Relaxed surfaces of Al13Ni12Cu2Ge2 (P-3m1)

Miller indices refer to the conventional cell with roughly a = 4.1 Å, c = 24.8 Å. A slab's termination, or an adsorbate's site, needn't be the most stable one. Unless it was free, the lattice is the bulk crystal's, which may come from another functional.

A (0001) slab (13 Al, 2 Cu, 2 Ge and 12 Ni atoms), relaxed in r2SCAN:
29
Lattice="4.0672 0 0 -2.0336 3.5223 0 0 0 37.326" pbc="T T F"
Ge 0 2.348 7.078
Ni 2.034 1.174 7.913
Al 0 0 8.626
Ni 0 2.348 9.54
Al 2.034 1.174 10.335
Ni 0 0 11.165
Al 0 2.348 11.99
Ni 2.034 1.174 12.832
Al 0 0 13.617
Ni 0 2.348 14.481
Al 2.034 1.174 15.284
Cu 0 0 16.142
Al 0 2.348 17.023
Ni 2.034 1.174 17.83
Al 0 0 18.663
Ni 0 2.348 19.496
Al 2.034 1.174 20.303
Cu 0 0 21.184
Al 0 2.348 22.042
Ni 2.034 1.174 22.845
Al 0 0 23.709
Ni 0 2.348 24.494
Al 2.034 1.174 25.336
Ni 0 0 26.161
Al 0 2.348 26.991
Ni 2.034 1.174 27.786
Al 0 0 28.7
Ni 0 2.348 29.413
Ge 2.034 1.174 30.248

A (0001) slab with Cl added as an adsorbate (39 Al, 1 Cl, 6 Cu, 6 Ge and 36 Ni atoms), relaxed in r2SCAN with the first 45 atoms held:
88
Lattice="0 7.0446 0 -6.1008 3.5223 0 0 0 37.326" pbc="T T F"
Ge -4.067 2.348 5.828
Ge 0 2.348 5.828
Ge -2.034 5.87 5.828
Ni -2.034 1.174 6.663
Ni -4.067 4.696 6.663
Ni 0 4.696 6.663
Al 0 0 7.376
Al -2.034 3.522 7.376
Al -4.067 7.045 7.376
Ni -4.067 2.348 8.29
Ni 0 2.348 8.29
Ni -2.034 5.87 8.29
Al -2.034 1.174 9.085
Al -4.067 4.696 9.085
Al 0 4.696 9.085
Ni 0 0 9.915
Ni -2.034 3.522 9.915
Ni -4.067 7.045 9.915
Al -4.067 2.348 10.74
Al 0 2.348 10.74
Al -2.034 5.87 10.74
Ni -2.034 1.174 11.582
Ni -4.067 4.696 11.582
Ni 0 4.696 11.582
Al 0 0 12.367
Al -2.034 3.522 12.367
Al -4.067 7.045 12.367
Ni -4.067 2.348 13.231
Ni 0 2.348 13.231
Ni -2.034 5.87 13.231
Al -2.034 1.174 14.034
Al -4.067 4.696 14.034
Al 0 4.696 14.034
Cu 0 0 14.892
Cu -2.034 3.522 14.892
Cu -4.067 7.045 14.892
Al -4.067 2.348 15.773
Al 0 2.348 15.773
Al -2.034 5.87 15.773
Ni -2.034 1.174 16.58
Ni -4.067 4.696 16.58
Ni 0 4.696 16.58
Al 0 0 17.413
Al -2.034 3.522 17.413
Al -4.067 7.045 17.413
Ni -0.001 2.349 18.234
Ni -2.032 5.871 18.234
Ni -4.067 9.391 18.234
Al -2.034 1.174 19.049
Al -4.067 4.696 19.046
Al 0 4.696 19.049
Cu -6.1 3.523 19.932
Cu -2.034 3.523 19.932
Cu -4.067 7.044 19.932
Al -0.001 2.349 20.776
Al -2.033 5.871 20.776
Al -4.067 9.392 20.776
Ni -2.034 1.174 21.591
Ni -4.067 4.696 21.576
Ni 0 4.696 21.591
Al 0 0 22.46
Al -2.034 3.522 22.46
Al -4.067 7.044 22.46
Ni -4.067 2.351 23.224
Ni -6.098 5.869 23.224
Ni -2.036 5.869 23.224
Al -2.034 1.174 24.073
Al -4.067 4.696 24.063
Al 0 4.696 24.073
Ni -6.096 3.525 24.926
Ni -2.039 3.525 24.926
Ni -4.067 7.039 24.926
Al -0.003 2.35 25.712
Al -2.03 5.872 25.712
Al -4.067 9.389 25.712
Ni -2.034 1.174 26.527
Ni -4.067 4.696 26.512
Ni 0 4.696 26.527
Al -2.001 3.504 27.462
Al -0.032 7.026 27.462
Al -4.067 7.082 27.462
Ni -4.067 2.384 28.127
Ni -6.07 5.853 28.127
Ni -2.065 5.853 28.127
Ge -2.034 1.174 29.023
Ge -4.067 4.696 28.968
Ge 0 4.696 29.023
Cl -4.067 4.696 31.148

A (0001) slab with Cl added as an adsorbate (39 Al, 1 Cl, 6 Cu, 6 Ge and 36 Ni atoms), relaxed in r2SCAN with the first 45 atoms held:
88
Lattice="0 7.0446 0 -6.1008 3.5223 0 0 0 37.326" pbc="T T F"
Ge -4.067 2.348 5.828
Ge 0 2.348 5.828
Ge -2.034 5.87 5.828
Ni -2.034 1.174 6.663
Ni -4.067 4.696 6.663
Ni 0 4.696 6.663
Al 0 0 7.376
Al -2.034 3.522 7.376
Al -4.067 7.045 7.376
Ni -4.067 2.348 8.29
Ni 0 2.348 8.29
Ni -2.034 5.87 8.29
Al -2.034 1.174 9.085
Al -4.067 4.696 9.085
Al 0 4.696 9.085
Ni 0 0 9.915
Ni -2.034 3.522 9.915
Ni -4.067 7.045 9.915
Al -4.067 2.348 10.74
Al 0 2.348 10.74
Al -2.034 5.87 10.74
Ni -2.034 1.174 11.582
Ni -4.067 4.696 11.582
Ni 0 4.696 11.582
Al 0 0 12.367
Al -2.034 3.522 12.367
Al -4.067 7.045 12.367
Ni -4.067 2.348 13.231
Ni 0 2.348 13.231
Ni -2.034 5.87 13.231
Al -2.034 1.174 14.034
Al -4.067 4.696 14.034
Al 0 4.696 14.034
Cu 0 0 14.892
Cu -2.034 3.522 14.892
Cu -4.067 7.045 14.892
Al -4.067 2.348 15.773
Al 0 2.348 15.773
Al -2.034 5.87 15.773
Ni -2.034 1.174 16.58
Ni -4.067 4.696 16.58
Ni 0 4.696 16.58
Al 0 0 17.413
Al -2.034 3.522 17.413
Al -4.067 7.045 17.413
Ni 0 2.347 18.239
Ni -2.034 5.871 18.239
Ni -4.069 9.392 18.237
Al 0 4.696 19.048
Al -2.033 1.175 19.05
Al -4.066 4.696 19.05
Cu -6.099 3.521 19.927
Cu -2.03 3.524 19.929
Cu -4.067 7.047 19.927
Al -4.066 2.349 20.778
Al 0 2.347 20.779
Al -2.035 5.872 20.779
Ni -2.036 1.175 21.597
Ni -4.067 4.694 21.597
Ni -0.001 4.696 21.585
Al 0 -0.001 22.448
Al -2.032 3.523 22.448
Al -4.067 7.045 22.448
Ni -4.067 2.348 23.231
Ni -0.002 2.349 23.233
Ni -2.034 5.869 23.233
Al -2.028 1.177 24.088
Al -4.062 4.7 24.088
Al -6.094 8.222 24.089
Ni -6.082 3.521 24.887
Ni -2.019 3.531 24.891
Ni -4.059 7.062 24.887
Al -6.09 5.872 25.719
Al -2.027 5.879 25.719
Al -4.07 9.391 25.742
Ni -2.034 1.18 26.574
Ni -4.062 4.693 26.574
Ni -6.091 8.224 26.595
Al -6.08 3.524 27.396
Al -2.098 3.485 27.356
Al -4.055 7.062 27.396
Ni -0.006 2.359 28.142
Ni -2.027 5.86 28.142
Ni -4.029 2.37 28.221
Ge -1.902 1.114 29.035
Ge -0.306 4.52 29.031
Ge -4.054 4.84 29.035
Cl -4.793 8.974 30.418
